Relaxed structures from a DFT study of Al(CH3)2Cp adsorbed on Al/Co-terminated CoAl(110)

They can include metastable forms and reference structures, such as a clean host or a free molecule. Learned potentials proposed many of the starting structures, and made any amorphous part.

A slab (Al33C7Co32H11), relaxed in rev-vdW-DF2 with the first 32 atoms held:
83
Lattice="9.8332 0 0 -3.2777 9.2708 0 0 0 22.5" pbc="T T F"
Al 0 0 6
Co 2.458 0 6
Al 4.917 0 6
Co 7.375 0 6
Co -0.819 2.318 6
Al 1.639 2.318 6
Co 4.097 2.318 6
Al 6.555 2.318 6
Al -1.639 4.635 6
Co 0.819 4.635 6
Al 3.278 4.635 6
Co 5.736 4.635 6
Co -2.458 6.953 6
Al 0 6.953 6
Co 2.458 6.953 6
Al 4.917 6.953 6
Co 0.819 1.159 8.007
Al 3.278 1.159 8.007
Co 5.736 1.159 8.007
Al 8.194 1.159 8.007
Al 0 3.477 8.007
Co 2.458 3.477 8.007
Al 4.917 3.477 8.007
Co 7.375 3.477 8.007
Co -0.819 5.794 8.007
Al 1.639 5.794 8.007
Co 4.097 5.794 8.007
Al 6.555 5.794 8.007
Al -1.639 8.112 8.007
Co 0.819 8.112 8.007
Al 3.278 8.112 8.007
Co 5.736 8.112 8.007
Al 4.899 0.004 10.04
Co -0.817 2.313 9.988
Al 1.642 2.316 9.989
Co 4.094 2.316 9.995
Al 6.548 2.321 9.994
Al -1.624 4.631 10.048
Co 0.815 4.632 10.001
Al 3.298 4.628 10.033
Co 5.732 4.649 10.004
Al 0.011 6.947 10.016
Co -2.447 6.954 10.014
Co 2.467 6.965 10.007
Al 4.925 6.961 10.013
Co -0.822 9.258 10.011
Co 4.092 9.267 9.991
Al 6.534 9.262 10.035
Co 0.821 1.17 11.949
Co 5.747 1.21 11.937
Co 2.43 3.413 11.936
Co 7.34 3.424 11.933
Al 1.745 5.722 11.985
Co 4.197 5.865 12.031
Al -1.668 8.119 12.046
Al 3.285 1.133 12.116
Al 8.188 1.155 12.083
Al -0.027 3.455 12.118
Al 4.892 3.489 12.134
Al 6.65 5.736 12.054
Co -0.746 5.849 12.098
Co 0.808 8.01 12.054
Co 5.684 8.024 12.09
Al 3.236 8.194 12.065
C 4.605 7.165 13.699
C -0.314 7.279 13.734
H 4.183 6.067 13.753
H 0.747 7.773 13.777
Al 0.319 0.095 13.974
C -0.368 5.867 14.131
H 3.824 7.741 14.244
H 0.543 5.287 14.324
H 5.434 7.069 14.42
C -1.361 8.007 14.569
C -1.469 5.727 15.073
H -0.924 8.866 15.11
C -1.983 6.956 15.378
H 8.619 1.471 15.515
H 8.06 4.778 15.516
C 9.324 0.642 15.68
H 7.064 7.14 16.112
H 5.488 9.096 16.164
H 0.254 0.99 16.396

A slab (Al33C7Co32H11), relaxed in rev-vdW-DF2 with the first 32 atoms held:
83
Lattice="9.8332 0 0 -3.2777 9.2708 0 0 0 22.5" pbc="T T F"
Al 0 0 6
Co 2.458 0 6
Al 4.917 0 6
Co 7.375 0 6
Co -0.819 2.318 6
Al 1.639 2.318 6
Co 4.097 2.318 6
Al 6.555 2.318 6
Al -1.639 4.635 6
Co 0.819 4.635 6
Al 3.278 4.635 6
Co 5.736 4.635 6
Co -2.458 6.953 6
Al 0 6.953 6
Co 2.458 6.953 6
Al 4.917 6.953 6
Co 0.819 1.159 8.007
Al 3.278 1.159 8.007
Co 5.736 1.159 8.007
Al 8.194 1.159 8.007
Al 0 3.477 8.007
Co 2.458 3.477 8.007
Al 4.917 3.477 8.007
Co 7.375 3.477 8.007
Co -0.819 5.794 8.007
Al 1.639 5.794 8.007
Co 4.097 5.794 8.007
Al 6.555 5.794 8.007
Al -1.639 8.112 8.007
Co 0.819 8.112 8.007
Al 3.278 8.112 8.007
Co 5.736 8.112 8.007
Al 0.007 0.01 9.984
Al 4.924 0.008 10
Co 7.373 0.006 10
Al 1.636 2.307 10.003
Co 4.104 2.315 9.985
Co 9.004 2.328 9.997
Co 0.813 4.635 10.01
Al 3.274 4.64 10.026
Co 5.721 4.635 10.017
Al 8.192 4.635 10.015
Co 2.456 6.949 10.014
Co -2.445 6.957 9.992
Al 4.907 6.959 10.034
Co -0.807 9.256 9.984
Al 6.561 2.324 10.064
Al -0.011 6.938 10.05
Co 0.774 1.129 11.922
Co 2.439 3.478 11.908
Co 0.858 8.159 11.95
Co 5.79 8.194 11.909
Co 5.692 1.096 11.998
Co 7.394 3.596 12.035
Co -0.906 5.735 12.031
Al 6.501 5.88 12.015
Al 3.21 1.181 12.058
Al 8.153 1.201 12.13
Al 0.033 3.419 12.097
Al 4.927 3.413 12.094
Al 1.593 5.833 12.127
Co 4.088 5.758 12.054
Al 3.319 8.102 12.081
Al -1.587 8.119 12.159
C -1.212 4.341 13.663
H 4.454 5.408 13.866
H -1.117 5.427 13.962
Al 1.481 9.104 14.024
H 7.632 4.003 14.058
C 3.656 6.132 14.189
H -0.45 3.799 14.26
H 1.954 4.738 14.648
H 4.896 7.959 14.554
C 2.389 5.734 14.742
C 3.95 7.432 14.682
H 3.005 1.375 15.153
C 3.876 0.804 15.513
C 1.892 6.793 15.501
C 2.845 7.869 15.456
H 4.578 1.526 15.966
H 0.954 6.802 16.054
H 2.869 8.715 16.144
H 3.531 0.125 16.311

A slab (Al33C7Co32H11), relaxed in rev-vdW-DF2 with the first 32 atoms held:
83
Lattice="9.8332 0 0 -3.2777 9.2708 0 0 0 22.5" pbc="T T F"
Al 0 0 6
Co 2.458 0 6
Al 4.917 0 6
Co 7.375 0 6
Co -0.819 2.318 6
Al 1.639 2.318 6
Co 4.097 2.318 6
Al 6.555 2.318 6
Al -1.639 4.635 6
Co 0.819 4.635 6
Al 3.278 4.635 6
Co 5.736 4.635 6
Co -2.458 6.953 6
Al 0 6.953 6
Co 2.458 6.953 6
Al 4.917 6.953 6
Co 0.819 1.159 8.007
Al 3.278 1.159 8.007
Co 5.736 1.159 8.007
Al 8.194 1.159 8.007
Al 0 3.477 8.007
Co 2.458 3.477 8.007
Al 4.917 3.477 8.007
Co 7.375 3.477 8.007
Co -0.819 5.794 8.007
Al 1.639 5.794 8.007
Co 4.097 5.794 8.007
Al 6.555 5.794 8.007
Al -1.639 8.112 8.007
Co 0.819 8.112 8.007
Al 3.278 8.112 8.007
Co 5.736 8.112 8.007
Co 2.452 0.019 10.013
Al 4.936 0.008 10.034
Co 7.38 0 9.987
Al 1.628 2.328 10.014
Co 4.09 2.315 10.013
Al 6.548 2.309 10.008
Co 9.006 2.308 10.007
Co 0.826 4.643 10
Al 3.263 4.644 10.04
Co 5.744 4.623 9.999
Al 8.176 4.643 10.033
Al 4.921 6.946 9.994
Co -2.453 6.956 10.003
Al -0.005 6.956 9.995
Co 2.45 6.959 9.992
Al -3.259 9.266 10.044
Co 4.124 5.841 11.936
Co -0.8 5.856 11.946
Co 5.718 8.05 11.934
Al 3.301 1.149 12.044
Al 8.239 1.072 12.034
Co 7.284 3.397 12.025
Al 4.827 3.543 12.036
Al -0.1 3.556 11.982
Co 0.813 8.105 11.952
Co 0.844 1.251 12.087
Co 5.787 1.25 12.08
Co 2.365 3.438 12.056
Al 6.573 5.772 12.139
Al -1.643 8.143 12.139
Al 3.278 8.114 12.084
Al 1.663 5.822 12.155
C 2.04 2.116 13.717
C 6.859 2.1 13.693
H 7.315 3.189 13.742
H 2.205 3.274 13.777
Al 1.303 9.166 13.978
C 0.695 1.665 14.104
H 7.625 1.5 14.232
H -0.097 2.397 14.316
H 6.05 2.221 14.432
C 3.031 1.324 14.56
C 0.871 0.571 15.052
H 3.755 1.965 15.091
C 2.193 0.429 15.365
H 3.24 8.383 15.485
H -3.228 9.269 15.485
C 2.208 8.719 15.675
H -0.693 8.982 16.087
H 1.692 7.892 16.189
H 5.527 0.301 16.373

A slab (Al33C7Co32H11), relaxed in rev-vdW-DF2 with the first 32 atoms held:
83
Lattice="9.8332 0 0 -3.2777 9.2708 0 0 0 22.5" pbc="T T F"
Al 0 0 6
Co 2.458 0 6
Al 4.917 0 6
Co 7.375 0 6
Co -0.819 2.318 6
Al 1.639 2.318 6
Co 4.097 2.318 6
Al 6.555 2.318 6
Al -1.639 4.635 6
Co 0.819 4.635 6
Al 3.278 4.635 6
Co 5.736 4.635 6
Co -2.458 6.953 6
Al 0 6.953 6
Co 2.458 6.953 6
Al 4.917 6.953 6
Co 0.819 1.159 8.007
Al 3.278 1.159 8.007
Co 5.736 1.159 8.007
Al 8.194 1.159 8.007
Al 0 3.477 8.007
Co 2.458 3.477 8.007
Al 4.917 3.477 8.007
Co 7.375 3.477 8.007
Co -0.819 5.794 8.007
Al 1.639 5.794 8.007
Co 4.097 5.794 8.007
Al 6.555 5.794 8.007
Al -1.639 8.112 8.007
Co 0.819 8.112 8.007
Al 3.278 8.112 8.007
Co 5.736 8.112 8.007
Co 2.432 0.022 10.002
Al 4.914 0.011 10.002
Co -0.806 2.29 10.007
Al 1.634 2.308 10.036
Co 4.089 2.326 9.993
Al 6.551 2.32 9.995
Co 0.833 4.622 9.973
Al 3.288 4.646 10.037
Co 5.717 4.648 10.002
Al 8.197 4.624 9.998
Al 0.01 6.944 9.982
Co 2.483 6.956 10.009
Al 4.928 6.962 10.046
Co 7.362 6.957 9.997
Co 4.114 9.254 10.021
Al 6.552 9.264 10.097
Co 5.752 1.188 11.924
Co 7.377 3.437 11.915
Co 2.474 3.464 11.937
Co -0.78 5.775 11.912
Co 0.828 8.085 11.887
Al -0.029 3.496 12.039
Al 1.638 5.773 12.049
Al -1.566 8.059 11.988
Al 3.326 1.131 12.09
Al 8.174 1.151 12.088
Al 4.935 3.482 12.13
Al 6.65 5.713 12.055
Co 4.161 5.857 12.071
Al 3.23 8.174 12.105
Co 0.842 1.198 12.193
Co 5.763 8.028 12.203
H 4.13 5.814 13.752
C 4.232 6.997 13.828
Al -2.836 9.092 14.064
C 0.676 1.982 14.221
H 0.071 2.906 14.232
H 2.104 7.532 14.387
C 5.488 7.462 14.458
C 3.171 7.723 14.504
H 1.681 2.238 14.587
H 6.282 6.735 14.662
H 0.181 1.496 15.114
H -0.545 9.046 15.233
H -1.259 7.428 15.295
C -1.49 8.501 15.4
C 3.729 8.613 15.435
C 5.113 8.438 15.474
H 6.436 0.024 16.063
H 5.762 8.795 16.274
H -1.792 8.677 16.446

A slab (Al33C7Co32H11), relaxed in rev-vdW-DF2 with the first 32 atoms held:
83
Lattice="9.8332 0 0 -3.2777 9.2708 0 0 0 22.5" pbc="T T F"
Al 0 0 6
Co 2.458 0 6
Al 4.917 0 6
Co 7.375 0 6
Co -0.819 2.318 6
Al 1.639 2.318 6
Co 4.097 2.318 6
Al 6.555 2.318 6
Al -1.639 4.635 6
Co 0.819 4.635 6
Al 3.278 4.635 6
Co 5.736 4.635 6
Co -2.458 6.953 6
Al 0 6.953 6
Co 2.458 6.953 6
Al 4.917 6.953 6
Co 0.819 1.159 8.007
Al 3.278 1.159 8.007
Co 5.736 1.159 8.007
Al 8.194 1.159 8.007
Al 0 3.477 8.007
Co 2.458 3.477 8.007
Al 4.917 3.477 8.007
Co 7.375 3.477 8.007
Co -0.819 5.794 8.007
Al 1.639 5.794 8.007
Co 4.097 5.794 8.007
Al 6.555 5.794 8.007
Al -1.639 8.112 8.007
Co 0.819 8.112 8.007
Al 3.278 8.112 8.007
Co 5.736 8.112 8.007
Al 0.007 0.01 9.984
Al 4.924 0.008 10
Co 7.373 0.006 10
Al 1.636 2.306 10.003
Co 4.104 2.315 9.985
Co 9.004 2.327 9.997
Co 0.813 4.635 10.011
Al 3.274 4.64 10.026
Co 5.721 4.635 10.017
Al 8.191 4.635 10.015
Al -0.011 6.937 10.05
Co 2.456 6.949 10.014
Co -2.445 6.957 9.992
Al 4.908 6.959 10.034
Co -0.807 9.256 9.984
Al 6.561 2.324 10.065
Co 0.774 1.128 11.922
Co 2.439 3.477 11.907
Co 0.857 8.157 11.948
Co 5.79 8.195 11.909
Co 5.691 1.094 12
Co 7.394 3.595 12.034
Co -0.906 5.735 12.031
Al 6.501 5.881 12.016
Al 3.209 1.18 12.058
Al 8.153 1.2 12.131
Al 0.033 3.418 12.096
Al 4.927 3.412 12.094
Al 1.593 5.833 12.129
Co 4.089 5.758 12.053
Al 3.319 8.101 12.081
Al -1.587 8.119 12.16
C -1.212 4.341 13.662
H 4.462 5.413 13.863
H -1.117 5.426 13.961
Al 1.475 9.095 14.023
H 7.632 4.002 14.057
C 3.65 6.122 14.186
H -0.45 3.798 14.26
H 1.967 4.697 14.624
H 4.86 7.963 14.577
C 2.385 5.699 14.727
C 3.922 7.421 14.695
H 3.018 1.391 15.147
C 3.869 0.794 15.512
C 1.867 6.743 15.492
C 2.805 7.832 15.466
H 4.579 1.49 15.992
H 0.924 6.734 16.037
H 2.813 8.669 16.166
H 3.493 0.108 16.291

A slab (Al33C7Co32H11), relaxed in rev-vdW-DF2 with the first 32 atoms held:
83
Lattice="9.8332 0 0 -3.2777 9.2708 0 0 0 22.5" pbc="T T F"
Al 0 0 6
Co 2.458 0 6
Al 4.917 0 6
Co 7.375 0 6
Co -0.819 2.318 6
Al 1.639 2.318 6
Co 4.097 2.318 6
Al 6.555 2.318 6
Al -1.639 4.635 6
Co 0.819 4.635 6
Al 3.278 4.635 6
Co 5.736 4.635 6
Co -2.458 6.953 6
Al 0 6.953 6
Co 2.458 6.953 6
Al 4.917 6.953 6
Co 0.819 1.159 8.007
Al 3.278 1.159 8.007
Co 5.736 1.159 8.007
Al 8.194 1.159 8.007
Al 0 3.477 8.007
Co 2.458 3.477 8.007
Al 4.917 3.477 8.007
Co 7.375 3.477 8.007
Co -0.819 5.794 8.007
Al 1.639 5.794 8.007
Co 4.097 5.794 8.007
Al 6.555 5.794 8.007
Al -1.639 8.112 8.007
Co 0.819 8.112 8.007
Al 3.278 8.112 8.007
Co 5.736 8.112 8.007
Al 0 0.017 10.046
Co 7.377 0.005 9.983
Co -0.81 2.327 10.028
Co 4.097 2.313 9.997
Al 6.564 2.318 10.011
Al -1.642 4.644 9.994
Co 0.819 4.62 10.028
Al 3.283 4.625 10.02
Co 5.743 4.641 9.971
Al -0.011 6.94 10.046
Co 2.452 6.945 9.982
Co -2.451 6.96 9.993
Al 4.901 6.973 9.994
Al 1.644 9.247 10.013
Co -0.838 9.268 10.024
Al 1.654 2.312 10.057
Co 5.754 1.136 11.922
Co 4.108 5.816 11.917
Co 5.703 8.127 11.94
Al 3.34 1.103 12.045
Al 4.967 3.49 12.002
Co 7.415 3.538 11.988
Al 1.667 5.787 11.998
Al 6.468 5.881 12.001
Co 0.813 8.08 11.973
Co 0.83 1.242 12.126
Al 8.181 1.165 12.066
Co 2.555 3.431 12.1
Al 0.035 3.467 12.086
Co -0.927 5.694 12.095
Al -1.662 8.107 12.099
Al 3.272 8.107 12.156
H 7.198 3.694 13.608
C 7.709 4.795 13.696
C 2.771 2.364 13.928
C 1.667 1.357 13.982
C 0.422 2.104 14.036
C 2.206 3.683 14.096
H 6.871 5.403 14.113
Al -0.026 5.473 14.194
H 3.761 2.114 14.327
H 1.804 0.427 14.541
H -0.445 1.647 14.523
C 0.748 3.559 14.466
H 2.809 4.474 14.553
H 8.198 4.468 14.661
H 0.632 3.539 15.576
H -0.123 7.563 15.695
C 0.104 6.5 15.864
H 1.126 6.445 16.273
H -0.579 6.122 16.643
